Relaxed structures: Pm-3m KMnF3(111) on P63/mmc WSe2(0001)

2 cells of KMnF3(111) on 6 of WSe2(0001), with [1-10] along [1-100]; the film is strained by −2.7% and −2.7% in the plane and +2.2% along its normal. The learned potential PET-MAD placed the film on the substrate, for up to three pairs of terminations. DFT then relaxed up to 6 Å on each side of the interface, with the rest of the substrate held and the rest of the film rigid, and the same atoms of each slab alone.

The interface (48 F, 16 K, 16 Mn, 48 Se and 24 W atoms), relaxed in r2SCAN+rVV10:
152
Lattice="0 5.7146 0 -9.8979 0 0 0 0 57.6" pbc="T T F"
Se -8.242 0.946 6.774
Se -4.942 0.946 6.774
Se -1.643 0.946 6.774
Se -9.892 3.803 6.774
Se -6.592 3.803 6.774
Se -3.293 3.803 6.774
W -9.894 1.898 8.438
W -6.595 1.898 8.438
W -3.296 1.898 8.438
W -8.245 4.755 8.438
W -4.945 4.755 8.438
W -1.646 4.755 8.438
Se -8.245 0.945 10.098
Se -4.945 0.945 10.098
Se -1.646 0.945 10.098
Se -9.894 3.803 10.098
Se -6.595 3.803 10.098
Se -3.296 3.803 10.098
Se -6.599 1.905 13.414
Se -3.299 1.905 13.414
Se 0 1.905 13.414
Se -8.248 4.762 13.414
Se -4.949 4.762 13.414
Se -1.65 4.762 13.414
W -8.248 0.952 15.081
W -4.949 0.952 15.081
W -1.65 0.952 15.081
W -6.599 3.81 15.081
W -3.299 3.81 15.081
W 0 3.81 15.081
Se -6.599 1.905 16.747
Se -3.299 1.905 16.747
Se 0 1.905 16.747
Se -8.248 4.762 16.747
Se -4.949 4.762 16.747
Se -1.65 4.762 16.747
Se -8.248 0.952 19.956
Se -4.949 0.952 19.956
Se -1.65 0.952 19.956
Se -6.599 3.81 19.956
Se -3.299 3.81 19.956
Se 0 3.81 19.956
W -6.599 1.905 21.622
W -3.299 1.905 21.622
W 0 1.905 21.622
W -8.248 4.762 21.622
W -4.949 4.762 21.622
W -1.65 4.762 21.622
Se -8.248 0.952 23.288
Se -4.949 0.952 23.288
Se -1.65 0.952 23.288
Se -6.599 3.81 23.288
Se -3.299 3.81 23.288
Se 0 3.81 23.288
Se -8.178 2.834 26.634
Se -4.873 2.827 26.642
Se -1.581 2.828 26.635
Se -9.822 5.684 26.642
Se -6.53 5.686 26.635
Se -3.229 5.691 26.634
W -9.825 1.881 28.297
W -6.531 1.876 28.297
W -3.222 1.874 28.312
W -8.171 4.731 28.312
W -4.876 4.738 28.297
W -1.582 4.733 28.296
Se -8.178 2.82 29.966
Se -4.885 2.828 29.967
Se -1.566 2.839 29.963
Se -9.834 5.685 29.967
Se -6.515 5.696 29.963
Se -3.229 5.678 29.966
F -3.018 1.846 32.299
F -7.966 4.705 32.299
Mn -4.73 1.89 33.056
Mn -9.679 4.747 33.057
F -6.559 1.885 33.762
F -1.61 4.742 33.762
K -1.497 1.887 34.275
K -6.445 4.745 34.276
F -9.157 0.435 34.441
F -4.208 3.294 34.439
F -4.214 0.484 34.455
F -9.164 3.34 34.454
Mn -7.994 1.888 35.33
Mn -3.045 4.745 35.33
F -7.01 0.461 36.502
F -2.059 0.452 36.503
F -7.008 3.31 36.503
F -2.062 3.317 36.501
K -4.629 1.886 36.76
K -9.578 4.742 36.76
F -9.414 1.883 36.861
F -4.465 4.739 36.861
Mn -1.331 1.885 37.832
Mn -6.28 4.742 37.832
F -5.474 0.456 39.093
F -0.525 0.456 39.093
K -7.949 1.884 39.093
F -3 1.884 39.093
F -5.474 3.313 39.093
F -0.525 3.313 39.093
F -7.949 4.741 39.093
K -3 4.741 39.093
Mn -4.65 1.884 40.318
Mn -9.599 4.741 40.318
F -8.774 0.456 41.543
F -3.825 0.456 41.543
F -6.299 1.884 41.543
K -1.35 1.884 41.543
F -8.774 3.313 41.543
F -3.825 3.313 41.543
K -6.299 4.741 41.543
F -1.35 4.741 41.543
Mn -7.949 1.884 42.768
Mn -3 4.741 42.768
F -7.124 0.456 43.993
F -2.175 0.456 43.993
F -9.599 1.884 43.993
K -4.65 1.884 43.993
F -7.124 3.313 43.993
F -2.175 3.313 43.993
K -9.599 4.741 43.993
F -4.65 4.741 43.993
Mn -1.35 1.884 45.217
Mn -6.299 4.741 45.217
F -0.471 0.45 46.29
F -5.42 0.458 46.295
K -7.975 1.883 46.257
F -5.421 3.308 46.29
F -0.47 3.316 46.295
K -3.026 4.741 46.257
F -2.959 1.88 46.445
F -7.908 4.737 46.445
Mn -4.661 1.886 47.506
Mn -9.61 4.743 47.506
F -6.412 1.881 48.436
F -1.463 4.738 48.437
F -4.031 0.417 48.787
F -8.977 0.503 48.775
K -1.461 1.889 48.751
F -8.979 3.274 48.788
F -4.028 3.361 48.776
K -6.41 4.747 48.751
Mn -7.843 1.891 49.777
Mn -2.894 4.749 49.777
F -2.244 0.444 50.877
F -7.232 0.478 50.889
F -7.191 3.3 50.878
F -2.281 3.335 50.887
K -4.609 1.895 51.006
K -9.558 4.752 51.005

The strained slab of Pm-3m KMnF3(111) alone (48 F, 16 K and 16 Mn atoms), relaxed in r2SCAN+rVV10:
80
Lattice="0 5.7146 0 -9.8979 0 0 0 0 32" pbc="T T F"
F -3.079 1.866 6.549
F -8.027 4.723 6.549
Mn -4.685 1.87 7.475
Mn -9.634 4.728 7.475
F -6.497 1.872 8.196
F -1.548 4.729 8.196
K -1.502 1.871 8.601
K -6.451 4.728 8.601
F -9.106 0.419 8.857
F -4.16 0.465 8.859
F -9.109 3.322 8.859
F -4.157 3.276 8.857
Mn -7.959 1.872 9.749
Mn -3.01 4.729 9.749
F -6.968 0.441 10.891
F -2.021 0.446 10.893
F -6.97 3.303 10.893
F -2.019 3.299 10.891
K -4.598 1.872 11.164
K -9.547 4.73 11.164
F -9.373 1.871 11.275
F -4.423 4.728 11.275
Mn -1.296 1.873 12.221
Mn -6.245 4.73 12.221
F -5.442 0.445 13.476
F -0.493 0.445 13.476
K -7.917 1.874 13.476
F -2.968 1.874 13.476
F -5.442 3.302 13.476
F -0.493 3.302 13.476
F -7.917 4.731 13.476
K -2.968 4.731 13.476
Mn -4.617 1.874 14.701
Mn -9.566 4.731 14.701
F -8.742 0.445 15.926
F -3.792 0.445 15.926
F -6.267 1.874 15.926
K -1.318 1.874 15.926
F -8.742 3.302 15.926
F -3.792 3.302 15.926
K -6.267 4.731 15.926
F -1.318 4.731 15.926
Mn -7.917 1.874 17.151
Mn -2.968 4.731 17.151
F -7.092 0.445 18.376
F -2.143 0.445 18.376
F -9.566 1.874 18.376
K -4.617 1.874 18.376
F -7.092 3.302 18.376
F -2.143 3.302 18.376
K -9.566 4.731 18.376
F -4.617 4.731 18.376
Mn -1.318 1.874 19.601
Mn -6.267 4.731 19.601
K -7.942 1.873 20.64
K -2.994 4.73 20.64
F -5.388 0.448 20.678
F -0.439 0.44 20.673
F -5.388 3.298 20.673
F -0.438 3.305 20.678
F -2.927 1.869 20.828
F -7.875 4.726 20.828
Mn -4.629 1.876 21.889
Mn -9.578 4.733 21.889
F -6.379 1.87 22.819
F -1.431 4.728 22.82
K -1.428 1.879 23.134
K -6.378 4.737 23.134
F -3.998 0.406 23.17
F -8.945 0.492 23.158
F -8.947 3.264 23.171
F -3.996 3.35 23.159
Mn -7.81 1.881 24.16
Mn -2.862 4.739 24.16
F -2.212 0.434 25.26
F -7.199 0.468 25.272
F -7.158 3.289 25.261
F -2.249 3.324 25.27
K -4.577 1.885 25.389
K -9.525 4.741 25.389

The interface (48 F, 16 K, 16 Mn, 48 Se and 24 W atoms), relaxed in r2SCAN+rVV10:
152
Lattice="0 5.7146 0 -9.8979 0 0 0 0 60.48" pbc="T T F"
Se -8.242 0.946 7.863
Se -4.942 0.946 7.863
Se -1.643 0.946 7.863
Se -9.892 3.803 7.863
Se -6.592 3.803 7.863
Se -3.293 3.803 7.863
W -9.894 1.898 9.527
W -6.595 1.898 9.527
W -3.296 1.898 9.527
W -8.245 4.755 9.527
W -4.945 4.755 9.527
W -1.646 4.755 9.527
Se -8.245 0.945 11.187
Se -4.945 0.945 11.187
Se -1.646 0.945 11.187
Se -9.894 3.803 11.187
Se -6.595 3.803 11.187
Se -3.296 3.803 11.187
Se -6.599 1.905 14.503
Se -3.299 1.905 14.503
Se 0 1.905 14.503
Se -8.248 4.762 14.503
Se -4.949 4.762 14.503
Se -1.65 4.762 14.503
W -8.248 0.952 16.169
W -4.949 0.952 16.169
W -1.65 0.952 16.169
W -6.599 3.81 16.169
W -3.299 3.81 16.169
W 0 3.81 16.169
Se -6.599 1.905 17.836
Se -3.299 1.905 17.836
Se 0 1.905 17.836
Se -8.248 4.762 17.836
Se -4.949 4.762 17.836
Se -1.65 4.762 17.836
Se -8.248 0.952 21.045
Se -4.949 0.952 21.045
Se -1.65 0.952 21.045
Se -6.599 3.81 21.045
Se -3.299 3.81 21.045
Se 0 3.81 21.045
W -6.599 1.905 22.711
W -3.299 1.905 22.711
W 0 1.905 22.711
W -8.248 4.762 22.711
W -4.949 4.762 22.711
W -1.65 4.762 22.711
Se -8.248 0.952 24.377
Se -4.949 0.952 24.377
Se -1.65 0.952 24.377
Se -6.599 3.81 24.377
Se -3.299 3.81 24.377
Se 0 3.81 24.377
Se -6.611 1.911 27.622
Se -3.313 1.911 27.622
Se -0.014 1.911 27.622
Se -8.262 4.767 27.621
Se -4.963 4.768 27.623
Se -1.664 4.768 27.622
W -8.259 0.958 29.287
W -4.964 0.96 29.29
W -1.665 0.956 29.288
W -6.613 3.814 29.288
W -3.311 3.815 29.289
W -0.016 3.817 29.288
Se -0.007 1.913 30.945
Se -8.27 4.771 30.948
Se -4.957 4.771 30.947
Se -6.613 1.907 30.964
Se -3.32 1.913 30.951
Se -1.663 4.764 30.964
K -1.644 1.499 33.828
K -6.635 4.37 33.825
F -9.26 0.159 33.934
F -3.995 0.207 33.869
F -4.364 3.033 33.935
F -8.985 3.051 33.88
Mn -8.291 1.556 34.929
Mn -3.352 4.408 34.919
F -7.16 0.143 35.928
F -2.22 2.989 35.912
F -2.192 0.065 36.045
F -7.146 2.934 36.041
K -4.811 1.557 36.069
K -9.766 4.412 36.078
F -9.656 1.605 36.442
F -4.704 4.472 36.444
Mn -1.601 1.582 37.359
Mn -6.547 4.441 37.361
F -3.374 1.603 38.428
F -8.322 4.459 38.429
F -5.866 0.175 38.67
F -0.89 0.22 38.732
K -8.207 1.604 38.67
F -0.917 3.039 38.66
F -5.84 3.072 38.728
K -3.259 4.463 38.669
Mn -4.91 1.596 39.833
Mn -9.86 4.453 39.833
F -9.035 0.167 41.058
F -4.086 0.167 41.058
F -6.56 1.596 41.058
K -1.611 1.596 41.058
F -9.035 3.025 41.058
F -4.086 3.025 41.058
K -6.56 4.453 41.058
F -1.611 4.453 41.058
Mn -8.21 1.596 42.282
Mn -3.261 4.453 42.282
F -7.385 0.167 43.507
F -2.436 0.167 43.507
F -9.86 1.596 43.507
K -4.91 1.596 43.507
F -7.385 3.025 43.507
F -2.436 3.025 43.507
K -9.86 4.453 43.507
F -4.91 4.453 43.507
Mn -1.611 1.596 44.732
Mn -6.56 4.453 44.732
F -5.735 0.167 45.957
F -0.786 0.167 45.957
K -8.21 1.596 45.957
F -3.261 1.596 45.957
F -5.735 3.025 45.957
F -0.786 3.025 45.957
F -8.21 4.453 45.957
K -3.261 4.453 45.957
Mn -4.91 1.596 47.182
Mn -9.86 4.453 47.182
F -6.656 1.594 48.128
F -1.707 4.452 48.127
K -1.598 1.595 48.173
K -6.547 4.452 48.173
F -9.105 0.167 48.402
F -4.158 0.166 48.4
F -9.107 3.024 48.4
F -4.157 3.025 48.402
Mn -8.161 1.597 49.479
Mn -3.212 4.454 49.479
F -2.173 0.147 50.421
F -7.123 0.19 50.422
F -7.123 3.006 50.423
F -2.173 3.047 50.422
K -4.696 1.597 50.748
K -9.645 4.455 50.75
F -9.711 1.595 50.917
F -4.761 4.452 50.916
Mn -1.573 1.598 51.606
Mn -6.52 4.455 51.608
F -2.884 1.596 52.831
F -7.833 4.454 52.832

The strained slab of Pm-3m KMnF3(111) alone (48 F, 16 K and 16 Mn atoms), relaxed in r2SCAN+rVV10:
80
Lattice="0 5.7146 0 -9.8979 0 0 0 0 32" pbc="T T F"
K -1.741 1.628 6.351
K -6.651 4.495 6.356
F -9.04 0.129 6.507
F -4.252 0.183 6.549
F -4.16 3.011 6.522
F -9.275 3.013 6.564
Mn -8.324 1.612 7.566
Mn -3.369 4.467 7.57
F -2.189 0.161 8.54
F -7.15 3.035 8.527
F -7.13 0.232 8.592
F -2.191 3.071 8.582
K -4.834 1.616 8.704
K -9.78 4.468 8.698
F -9.633 1.572 9.116
F -4.687 4.45 9.112
Mn -1.618 1.6 9.946
Mn -6.57 4.459 9.944
F -3.393 1.598 11.02
F -8.342 4.452 11.02
F -5.887 0.129 11.305
F -0.955 0.18 11.285
K -8.229 1.59 11.311
F -5.903 3.026 11.27
F -0.939 2.997 11.294
K -3.281 4.451 11.311
Mn -4.947 1.596 12.396
Mn -9.896 4.454 12.396
F -9.071 0.168 13.621
F -4.122 0.168 13.621
F -6.596 1.596 13.621
K -1.647 1.596 13.621
F -9.071 3.025 13.621
F -4.122 3.025 13.621
K -6.596 4.454 13.621
F -1.647 4.454 13.621
Mn -8.246 1.596 14.846
Mn -3.297 4.454 14.846
F -7.421 0.168 16.07
F -2.472 0.168 16.07
F -9.896 1.596 16.07
K -4.947 1.596 16.07
F -7.421 3.025 16.07
F -2.472 3.025 16.07
K -9.896 4.454 16.07
F -4.947 4.454 16.07
Mn -1.647 1.596 17.295
Mn -6.596 4.454 17.295
F -5.772 0.168 18.52
F -0.823 0.168 18.52
K -8.246 1.596 18.52
F -3.297 1.596 18.52
F -5.772 3.025 18.52
F -0.823 3.025 18.52
F -8.246 4.454 18.52
K -3.297 4.454 18.52
Mn -4.947 1.596 19.745
Mn -9.896 4.454 19.745
F -6.692 1.595 20.692
K -1.634 1.595 20.736
K -6.584 4.453 20.737
F -1.743 4.452 20.691
F -9.142 0.167 20.966
F -4.195 0.166 20.963
F -9.144 3.024 20.963
F -4.193 3.025 20.965
Mn -8.197 1.597 22.042
Mn -3.248 4.455 22.042
F -2.209 0.148 22.985
F -7.159 0.19 22.985
F -7.159 3.006 22.986
F -2.209 3.047 22.985
K -4.732 1.598 23.311
K -9.681 4.455 23.313
F -9.747 1.595 23.48
F -4.797 4.452 23.479
Mn -1.609 1.598 24.169
Mn -6.557 4.456 24.171
F -2.92 1.596 25.394
F -7.87 4.454 25.395
